Relaxed structures: P-3m1 CaO2H2(0001) on Fm-3m LiCl(100)

6 cells of CaO2H2(0001) on 5 of LiCl(100), with [11-20] along [011]; the film is strained by +0.6% and −3.2% in the plane and +0.9% along its normal. The learned potential PET-MAD placed the film on the substrate, for up to three pairs of terminations. DFT then relaxed up to 6 Å on each side of the interface, with the rest of the substrate held and the rest of the film rigid, and the same atoms of each slab alone.

The interface (24 Ca, 40 Cl, 48 H, 40 Li and 48 O atoms), relaxed in r2SCAN+rVV10:
200
Lattice="3.5939 0 0 0 17.9696 0 0 0 51.84" pbc="T T F"
Cl 0.003 3.591 6.571
Cl 0.003 7.185 6.571
Cl 0.003 10.779 6.571
Cl 0.003 14.373 6.571
Cl 0.003 17.967 6.571
Li 1.8 1.8 6.748
Li 1.8 5.394 6.748
Li 1.8 8.988 6.748
Li 1.8 12.582 6.748
Li 1.8 16.176 6.748
Li 0.009 0.006 9.112
Li 0.009 3.6 9.112
Li 0.009 7.194 9.112
Li 0.009 10.788 9.112
Li 0.009 14.382 9.112
Cl 1.797 1.795 9.178
Cl 1.797 5.388 9.178
Cl 1.797 8.982 9.178
Cl 1.797 12.576 9.178
Cl 1.797 16.17 9.178
Cl 0 0 11.697
Li 1.797 1.797 11.697
Cl 0 3.594 11.697
Li 1.797 5.391 11.697
Cl 0 7.188 11.697
Li 1.797 8.985 11.697
Cl 0 10.782 11.697
Li 1.797 12.579 11.697
Cl 0 14.376 11.697
Li 1.797 16.173 11.697
Li 0 0 14.238
Cl 1.797 1.797 14.238
Li 0 3.594 14.238
Cl 1.797 5.391 14.238
Li 0 7.188 14.238
Cl 1.797 8.985 14.238
Li 0 10.782 14.238
Cl 1.797 12.579 14.238
Li 0 14.376 14.238
Cl 1.797 16.173 14.238
Cl 0 0 16.779
Li 1.797 1.797 16.779
Cl 0 3.594 16.779
Li 1.797 5.391 16.779
Cl 0 7.188 16.779
Li 1.797 8.985 16.779
Cl 0 10.782 16.779
Li 1.797 12.579 16.779
Cl 0 14.376 16.779
Li 1.797 16.173 16.779
Li 0 0 19.321
Cl 1.797 1.797 19.321
Li 0 3.594 19.321
Cl 1.797 5.391 19.321
Li 0 7.188 19.321
Cl 1.797 8.985 19.321
Li 0 10.782 19.321
Cl 1.797 12.579 19.321
Li 0 14.376 19.321
Cl 1.797 16.173 19.321
Cl 3.593 7.189 21.847
Li 1.802 1.806 21.898
Cl 3.593 3.589 21.857
Li 1.793 5.391 21.884
Li 1.798 8.986 21.884
Cl 0.001 10.788 21.853
Li 1.795 12.577 21.896
Cl 3.592 14.387 21.874
Li 1.8 16.172 21.907
Cl 0.009 17.964 21.869
Li 0.045 0.034 24.335
Li 0.003 7.192 24.328
Li 0.006 10.771 24.341
Cl 1.828 1.794 24.432
Li 3.573 3.614 24.354
Cl 1.761 5.391 24.399
Cl 1.827 8.989 24.403
Cl 1.772 12.585 24.422
Li 3.566 14.347 24.363
Cl 1.808 16.182 24.487
H 1.047 2.479 26.609
H 2.504 5.644 26.62
H 1.047 8.787 26.629
H 2.448 11.917 26.61
H 1.148 15.023 26.63
H 2.453 17.413 26.658
O 0.838 2.729 27.512
O 2.681 11.693 27.515
O 0.861 14.73 27.498
O 2.683 5.725 27.559
O 0.85 8.699 27.564
O 2.663 17.665 27.56
Ca 2.654 1.745 28.675
Ca 0.869 4.74 28.681
Ca 2.664 7.738 28.704
Ca 0.865 10.736 28.681
Ca 2.678 13.736 28.659
Ca 0.851 16.718 28.777
O 2.667 3.751 29.845
O 0.876 12.786 29.819
O 0.852 0.784 29.859
O 0.864 6.756 29.866
O 2.664 9.785 29.854
O 2.655 15.725 29.891
H 0.844 0.811 30.823
H 2.673 3.742 30.808
H 0.859 6.731 30.829
H 2.667 9.757 30.817
H 0.871 12.761 30.782
H 2.665 15.677 30.854
H 0.869 2.779 31.369
H 2.655 5.75 31.368
H 0.866 8.731 31.368
H 2.658 11.721 31.368
H 0.871 14.715 31.369
H 2.649 17.719 31.369
O 0.862 2.751 32.332
O 2.659 5.745 32.332
O 0.862 8.74 32.332
O 2.659 11.735 32.332
O 0.862 14.73 32.332
O 2.659 17.725 32.332
Ca 2.66 1.774 33.5
Ca 0.863 4.769 33.5
Ca 2.66 7.764 33.5
Ca 0.863 10.759 33.5
Ca 2.66 13.754 33.5
Ca 0.863 16.749 33.5
O 0.862 0.796 34.667
O 2.659 3.791 34.667
O 0.862 6.786 34.667
O 2.659 9.781 34.667
O 0.862 12.776 34.667
O 2.659 15.771 34.667
H 0.865 0.783 35.634
H 2.662 3.778 35.634
H 0.865 6.773 35.634
H 2.662 9.768 35.634
H 0.865 12.763 35.634
H 2.662 15.758 35.634
H 0.866 2.764 36.138
H 2.663 5.759 36.138
H 0.866 8.754 36.138
H 2.663 11.749 36.138
H 0.866 14.744 36.138
H 2.663 17.739 36.138
O 0.862 2.751 37.105
O 2.659 5.745 37.105
O 0.862 8.74 37.105
O 2.659 11.735 37.105
O 0.862 14.73 37.105
O 2.659 17.725 37.105
Ca 2.66 1.774 38.273
Ca 0.863 4.769 38.273
Ca 2.66 7.764 38.273
Ca 0.863 10.759 38.273
Ca 2.66 13.754 38.273
Ca 0.863 16.749 38.273
O 0.862 0.796 39.44
O 2.659 3.791 39.44
O 0.862 6.786 39.44
O 2.659 9.781 39.44
O 0.862 12.776 39.44
O 2.659 15.771 39.44
H 0.866 0.791 40.402
H 2.663 3.786 40.402
H 0.866 6.781 40.402
H 2.663 9.776 40.402
H 0.866 12.771 40.402
H 2.663 15.766 40.402
H 0.868 2.775 40.982
H 2.665 5.77 40.982
H 0.868 8.765 40.982
H 2.665 11.76 40.982
H 0.868 14.755 40.982
H 2.665 17.75 40.982
O 0.864 2.761 41.944
O 2.661 5.756 41.944
O 0.864 8.751 41.944
O 2.661 11.746 41.944
O 0.864 14.741 41.944
O 2.661 17.736 41.944
Ca 2.662 1.791 43.112
Ca 0.865 4.786 43.112
Ca 2.662 7.781 43.112
Ca 0.865 10.776 43.112
Ca 2.662 13.771 43.112
Ca 0.865 16.766 43.112
O 0.864 0.825 44.263
O 2.661 3.82 44.263
O 0.864 6.815 44.263
O 2.661 9.81 44.263
O 0.864 12.805 44.263
O 2.661 15.8 44.263
H 0.869 0.8 45.22
H 2.666 3.796 45.22
H 0.869 6.79 45.22
H 2.666 9.785 45.22
H 0.869 12.78 45.22
H 2.666 15.775 45.22

The strained slab of P-3m1 CaO2H2(0001) alone (24 Ca, 48 H and 48 O atoms), relaxed in r2SCAN+rVV10:
120
Lattice="3.5939 0 0 0 17.9696 0 0 0 32" pbc="T T F"
H 0.865 2.729 6.676
H 2.662 5.724 6.676
H 0.864 8.719 6.677
H 2.663 11.713 6.676
H 0.867 14.715 6.676
H 2.662 17.699 6.678
O 0.863 2.712 7.634
O 2.659 5.707 7.634
O 0.862 8.702 7.635
O 2.659 11.696 7.634
O 0.863 14.693 7.634
O 2.659 17.686 7.636
Ca 2.66 1.744 8.787
Ca 0.863 4.739 8.787
Ca 2.66 7.734 8.788
Ca 0.863 10.729 8.788
Ca 2.66 13.724 8.786
Ca 0.863 16.718 8.791
O 0.863 0.774 9.95
O 2.66 3.768 9.949
O 0.863 6.763 9.949
O 2.66 9.758 9.949
O 0.863 12.754 9.948
O 2.66 15.747 9.951
H 0.86 0.756 10.913
H 2.658 3.748 10.912
H 0.86 6.743 10.912
H 2.658 9.739 10.912
H 0.86 12.735 10.911
H 2.659 15.726 10.914
H 0.86 2.739 11.483
H 2.655 5.733 11.483
H 0.86 8.727 11.483
H 2.655 11.722 11.483
H 0.86 14.717 11.483
H 2.655 17.711 11.483
O 0.86 2.736 12.447
O 2.657 5.731 12.447
O 0.86 8.726 12.447
O 2.657 11.72 12.447
O 0.86 14.716 12.447
O 2.657 17.71 12.447
Ca 2.657 1.759 13.615
Ca 0.86 4.754 13.615
Ca 2.657 7.749 13.615
Ca 0.86 10.744 13.615
Ca 2.657 13.739 13.615
Ca 0.86 16.734 13.615
O 0.859 0.781 14.782
O 2.656 3.776 14.782
O 0.859 6.771 14.782
O 2.656 9.766 14.782
O 0.859 12.761 14.782
O 2.656 15.756 14.782
H 0.862 0.768 15.749
H 2.659 3.763 15.749
H 0.862 6.758 15.749
H 2.659 9.753 15.749
H 0.862 12.748 15.749
H 2.659 15.743 15.749
H 0.863 2.749 16.253
H 2.66 5.744 16.253
H 0.863 8.739 16.253
H 2.66 11.734 16.253
H 0.863 14.729 16.253
H 2.66 17.724 16.253
O 0.86 2.736 17.22
O 2.657 5.731 17.22
O 0.86 8.726 17.22
O 2.657 11.72 17.22
O 0.86 14.716 17.22
O 2.657 17.71 17.22
Ca 2.657 1.759 18.388
Ca 0.86 4.754 18.388
Ca 2.657 7.749 18.388
Ca 0.86 10.744 18.388
Ca 2.657 13.739 18.388
Ca 0.86 16.734 18.388
O 0.859 0.781 19.555
O 2.656 3.776 19.555
O 0.859 6.771 19.555
O 2.656 9.766 19.555
O 0.859 12.761 19.555
O 2.656 15.756 19.555
H 0.863 0.776 20.517
H 2.66 3.771 20.517
H 0.863 6.766 20.517
H 2.66 9.761 20.517
H 0.863 12.756 20.517
H 2.66 15.751 20.517
H 0.865 2.761 21.098
H 2.662 5.755 21.098
H 0.865 8.751 21.098
H 2.662 11.745 21.098
H 0.865 14.74 21.098
H 2.662 17.735 21.098
O 0.861 2.747 22.059
O 2.658 5.742 22.059
O 0.861 8.736 22.059
O 2.658 11.731 22.059
O 0.861 14.726 22.059
O 2.658 17.721 22.059
Ca 2.659 1.776 23.227
Ca 0.862 4.771 23.227
Ca 2.659 7.766 23.227
Ca 0.862 10.761 23.227
Ca 2.659 13.756 23.227
Ca 0.862 16.751 23.227
O 0.861 0.811 24.378
O 2.658 3.806 24.378
O 0.861 6.801 24.378
O 2.658 9.795 24.378
O 0.861 12.79 24.378
O 2.658 15.785 24.378
H 0.866 0.786 25.335
H 2.663 3.781 25.335
H 0.866 6.776 25.335
H 2.663 9.771 25.335
H 0.866 12.765 25.335
H 2.663 15.76 25.335
